Relaxed structures from a DFT study of Te on Si's site next to interstitial O in Si (Fd-3m)

They can include metastable forms, forms that only their symmetry keeps from distorting, and reference structures, such as a clean host or a free molecule. Many lattices were held, and may come from another functional. Learned potentials proposed many of the starting structures, and made any amorphous part.

A supercell with the defect (1 O, 63 Si and 1 Te atoms, charge +2), relaxed in r2SCAN:
65
Lattice="10.8884 0 0 0 0 10.8885 0 -10.8885 0" pbc="T T T"
Si 6.106 -10.192 0.694
Si 3.383 -7.504 0.663
Si 8.805 -7.477 0.704
Si 6.127 -4.748 0.67
Si 0.622 -10.075 0.793
Si 0.514 -4.907 0.821
Si 8.737 -2.009 0.755
Si 3.514 -1.897 0.771
Si 4.747 -8.834 2.039
Si 7.463 -6.105 2.047
Si 1.982 -0.646 2.042
Si 10.16 -8.761 2.128
Si 2.053 -6.16 2.066
Si 4.777 -3.407 2.054
Si 10.158 -3.35 2.061
Si 7.425 -0.652 2.093
Si 3.403 -10.219 3.387
Si 8.819 -10.195 3.428
Si 6.119 -7.488 3.401
Si 3.402 -4.769 3.392
Si 8.839 -4.772 3.409
Si 0.676 -2.043 3.407
Si 6.117 -2.04 3.416
Si 0.672 -7.472 3.452
Si 2.047 -8.866 4.747
Si 2.048 -3.41 4.734
Si 7.492 -3.392 4.75
Si 4.79 -0.669 4.732
Si 10.204 -0.673 4.749
Si 7.473 -8.835 4.781
Si 4.768 -6.128 4.75
Si 10.201 -6.126 4.77
Si 3.465 -2.066 6.031
Si 0.674 -10.21 6.104
Si 6.125 -10.218 6.128
Si 3.421 -7.525 6.09
Si 8.854 -7.495 6.133
Si 0.708 -4.799 6.079
Si 6.159 -4.787 6.095
Si 8.846 -2.033 6.103
Si 2.179 -0.648 7.334
Si 2.04 -6.191 7.432
Si 10.17 -3.496 7.383
Si 4.828 -3.38 7.422
Si 4.767 -8.857 7.482
Si 10.215 -8.855 7.49
Si 7.501 -6.129 7.486
Si 7.499 -0.679 7.481
Si 0.809 -2.128 8.441
Si 3.637 -4.984 8.653
Si 3.389 -10.203 8.842
Si 0.684 -7.5 8.847
Si 6.142 -7.506 8.832
Si 6.144 -2.042 8.833
Si 8.794 -10.157 8.852
Si 8.837 -4.757 8.859
O 0.209 -1.367 9.711
Si 2.011 -8.863 10.213
Si 7.459 -8.829 10.219
Si 4.828 -6.191 10.233
Si 10.166 -6.168 10.182
Te 2.144 -3.558 10.159
Si 7.485 -3.382 10.209
Si 4.796 -0.648 10.156
Si 9.985 -0.443 10.465

A supercell with the defect (1 O, 63 Si and 1 Te atoms, charge +2), relaxed in HSE06:
65
Lattice="10.8884 0 0 0 0 10.8885 0 -10.8885 0" pbc="T T T"
Si 6.105 -10.193 0.694
Si 3.383 -7.505 0.664
Si 8.806 -7.477 0.704
Si 6.127 -4.749 0.671
Si 0.622 -10.075 0.793
Si 0.517 -4.905 0.818
Si 8.739 -2.009 0.752
Si 3.514 -1.9 0.773
Si 4.747 -8.835 2.04
Si 7.464 -6.105 2.047
Si 1.981 -0.645 2.045
Si 10.161 -8.761 2.128
Si 2.054 -6.16 2.065
Si 4.778 -3.409 2.056
Si 10.159 -3.35 2.06
Si 7.426 -0.652 2.091
Si 3.402 -10.219 3.388
Si 8.819 -10.196 3.427
Si 6.119 -7.489 3.401
Si 3.401 -4.771 3.394
Si 8.84 -4.771 3.407
Si 0.675 -2.043 3.408
Si 6.118 -2.041 3.416
Si 0.673 -7.471 3.452
Si 2.046 -8.865 4.748
Si 2.048 -3.41 4.734
Si 7.493 -3.393 4.75
Si 4.791 -0.67 4.731
Si 10.203 -0.673 4.749
Si 7.473 -8.836 4.78
Si 4.767 -6.129 4.751
Si 10.2 -6.125 4.769
Si 3.466 -2.066 6.03
Si 0.673 -10.21 6.104
Si 6.125 -10.218 6.128
Si 3.419 -7.525 6.092
Si 8.853 -7.494 6.133
Si 0.707 -4.799 6.079
Si 6.158 -4.788 6.096
Si 8.845 -2.033 6.104
Si 2.182 -0.648 7.332
Si 2.037 -6.191 7.433
Si 10.171 -3.497 7.383
Si 4.827 -3.381 7.422
Si 4.768 -8.857 7.482
Si 10.213 -8.854 7.489
Si 7.5 -6.129 7.485
Si 7.498 -0.679 7.481
Si 0.812 -2.128 8.443
Si 3.633 -4.983 8.655
Si 3.389 -10.203 8.843
Si 0.683 -7.502 8.847
Si 6.141 -7.506 8.832
Si 6.143 -2.044 8.834
Si 8.791 -10.155 8.852
Si 8.835 -4.759 8.859
O 0.215 -1.355 9.704
Si 2.012 -8.862 10.213
Si 7.458 -8.827 10.22
Si 4.827 -6.19 10.234
Si 10.166 -6.167 10.18
Te 2.146 -3.555 10.16
Si 7.484 -3.383 10.209
Si 4.796 -0.648 10.157
Si 9.988 -0.442 10.462

A supercell with the defect (1 O, 63 Si and 1 Te atoms, charge +2), relaxed in PBEsol:
65
Lattice="10.8884 0 0 0 0 10.8885 0 -10.8885 0" pbc="T T T"
Si 6.101 -10.193 0.691
Si 3.375 -7.507 0.662
Si 8.799 -7.477 0.703
Si 6.119 -4.745 0.675
Si 8.732 -2.013 0.746
Si 0.612 -10.058 0.806
Si 0.506 -4.908 0.827
Si 3.503 -1.897 0.759
Si 4.744 -8.832 2.037
Si 7.458 -6.104 2.046
Si 1.971 -0.648 2.033
Si 10.15 -8.744 2.143
Si 2.052 -6.16 2.066
Si 4.766 -3.401 2.053
Si 10.153 -3.344 2.06
Si 7.423 -0.651 2.086
Si 3.402 -10.229 3.375
Si 8.813 -10.197 3.425
Si 6.116 -7.488 3.4
Si 3.399 -4.769 3.393
Si 8.842 -4.776 3.405
Si 0.672 -2.041 3.407
Si 6.117 -2.043 3.412
Si 0.674 -7.463 3.465
Si 2.052 -8.874 4.74
Si 2.043 -3.41 4.733
Si 7.493 -3.395 4.745
Si 4.793 -0.668 4.728
Si 10.201 -0.671 4.746
Si 7.469 -8.835 4.78
Si 4.766 -6.126 4.75
Si 10.201 -6.115 4.781
Si 3.464 -2.066 6.023
Si 0.671 -10.208 6.1
Si 6.12 -10.213 6.128
Si 3.419 -7.527 6.084
Si 8.851 -7.493 6.131
Si 0.706 -4.783 6.096
Si 6.158 -4.787 6.095
Si 8.843 -2.031 6.098
Si 2.183 -0.641 7.325
Si 2.039 -6.194 7.429
Si 10.16 -3.48 7.4
Si 4.827 -3.374 7.419
Si 4.764 -8.852 7.483
Si 10.217 -8.849 7.485
Si 7.499 -6.13 7.485
Si 7.497 -0.68 7.472
Si 0.824 -2.125 8.454
Si 3.658 -5.003 8.64
Si 3.386 -10.2 8.84
Si 8.809 -10.171 8.839
Si 0.685 -7.499 8.848
Si 6.149 -7.513 8.834
Si 6.145 -2.041 8.831
Si 8.832 -4.761 8.862
O 0.295 -1.356 9.779
Si 4.794 -0.648 10.149
Si 2.006 -8.868 10.213
Si 7.471 -8.845 10.216
Si 4.834 -6.202 10.241
Si 10.164 -6.17 10.182
Te 2.152 -3.585 10.153
Si 7.477 -3.388 10.207
Si 9.995 -0.446 10.469

A supercell with the defect (1 O, 63 Si and 1 Te atoms, charge +2), relaxed in RPBE:
65
Lattice="10.8884 0 0 0 0 10.8885 0 -10.8885 0" pbc="T T T"
Si 6.103 -10.192 0.692
Si 3.379 -7.505 0.662
Si 8.802 -7.477 0.704
Si 6.122 -4.746 0.673
Si 0.616 -10.062 0.802
Si 0.507 -4.91 0.826
Si 8.732 -2.012 0.75
Si 3.509 -1.896 0.766
Si 4.745 -8.833 2.037
Si 7.46 -6.104 2.047
Si 1.975 -0.646 2.037
Si 10.153 -8.75 2.139
Si 2.052 -6.161 2.067
Si 4.77 -3.404 2.054
Si 10.154 -3.347 2.061
Si 7.422 -0.65 2.089
Si 3.403 -10.225 3.38
Si 8.815 -10.195 3.426
Si 6.117 -7.488 3.4
Si 3.399 -4.769 3.393
Si 8.841 -4.773 3.406
Si 0.674 -2.041 3.406
Si 6.117 -2.043 3.414
Si 0.674 -7.466 3.461
Si 2.05 -8.871 4.743
Si 2.044 -3.41 4.733
Si 7.493 -3.394 4.747
Si 4.792 -0.668 4.729
Si 10.201 -0.672 4.747
Si 7.47 -8.834 4.781
Si 4.765 -6.128 4.75
Si 10.2 -6.119 4.777
Si 3.465 -2.066 6.025
Si 0.671 -10.208 6.1
Si 6.122 -10.215 6.128
Si 3.419 -7.527 6.087
Si 8.852 -7.493 6.132
Si 0.706 -4.789 6.089
Si 6.159 -4.788 6.094
Si 8.844 -2.031 6.1
Si 2.183 -0.641 7.325
Si 2.038 -6.194 7.429
Si 10.162 -3.488 7.392
Si 4.828 -3.376 7.419
Si 4.765 -8.854 7.483
Si 10.216 -8.852 7.486
Si 7.499 -6.129 7.486
Si 7.497 -0.679 7.476
Si 0.822 -2.13 8.444
Si 3.655 -5.001 8.64
Si 3.387 -10.2 8.841
Si 8.801 -10.164 8.842
Si 0.684 -7.499 8.847
Si 6.147 -7.511 8.833
Si 6.144 -2.042 8.832
Si 8.833 -4.76 8.862
O 0.272 -1.359 9.76
Si 2.008 -8.864 10.213
Si 7.466 -8.839 10.218
Si 4.833 -6.199 10.238
Si 10.163 -6.17 10.182
Te 2.154 -3.58 10.156
Si 7.479 -3.386 10.209
Si 4.794 -0.647 10.151
Si 9.986 -0.441 10.47
